Relaxed crystal structures

Eu3Bi2S4F4 (I4/mmm), relaxed in r2SCAN+rVV10:
{"group": "I4/mmm", "cell": {"a": 4.044, "c": 32.041}, "sites": [["Eu", "2a", 0, 0, 0], ["Eu", "4e", 0, 0, 0.4076], ["Bi", "4e", 0, 0, 0.1994], ["S", "4e", 0, 0, 0.1194], ["S", "4e", 0, 0, 0.3005], ["F", "8g", 0, 0.5, 0.0427]]}

SrGdBi (I4/mmm), relaxed in LDA:
{"group": "I4/mmm", "cell": {"a": 4.68, "c": 17.583}, "sites": [["Sr", "4e", 0, 0, 0.1751], ["Gd", "4c", 0, 0.5, 0], ["Bi", "4e", 0, 0, 0.3692]]}

PuRhBi (Pnma), relaxed in r2SCAN+rVV10:
{"group": "Pnma", "cell": {"a": 7.301, "b": 4.806, "c": 7.796}, "sites": [["Pu", "4c", 0.015, 0.25, 0.1929], ["Rh", "4c", 0.2814, 0.25, 0.931], ["Bi", "4c", 0.1786, 0.25, 0.5931]]}

MnPd6Bi (P4/mmm), relaxed in r2SCAN+rVV10:
{"group": "P4/mmm", "cell": {"a": 3.992, "c": 7.93}, "sites": [["Mn", "1a", 0, 0, 0], ["Pd", "1c", 0.5, 0.5, 0], ["Pd", "1d", 0.5, 0.5, 0.5], ["Pd", "4i", 0, 0.5, 0.238], ["Bi", "1b", 0, 0, 0.5]]}

Hf4MnBi2 (I4/mcm), relaxed in r2SCAN+rVV10:
{"group": "I4/mcm", "cell": {"a": 10.951, "c": 5.286}, "sites": [["Hf", "16k", 0.0821, 0.1958, 0], ["Mn", "4a", 0, 0, 0.25], ["Bi", "8h", 0.1386, 0.6386, 0]]}

Hf2Mn (I4/mcm), relaxed in r2SCAN+rVV10:
{"group": "I4/mcm", "cell": {"a": 6.616, "c": 5.195}, "sites": [["Mn", "4a", 0, 0, 0.25], ["Hf", "8h", 0.1593, 0.6593, 0]]}

SrScBi (I4/mmm), relaxed in r2SCAN+rVV10:
{"group": "I4/mmm", "cell": {"a": 4.696, "c": 17.084}, "sites": [["Sr", "4e", 0, 0, 0.1706], ["Sc", "4c", 0, 0.5, 0], ["Bi", "4e", 0, 0, 0.3758]]}
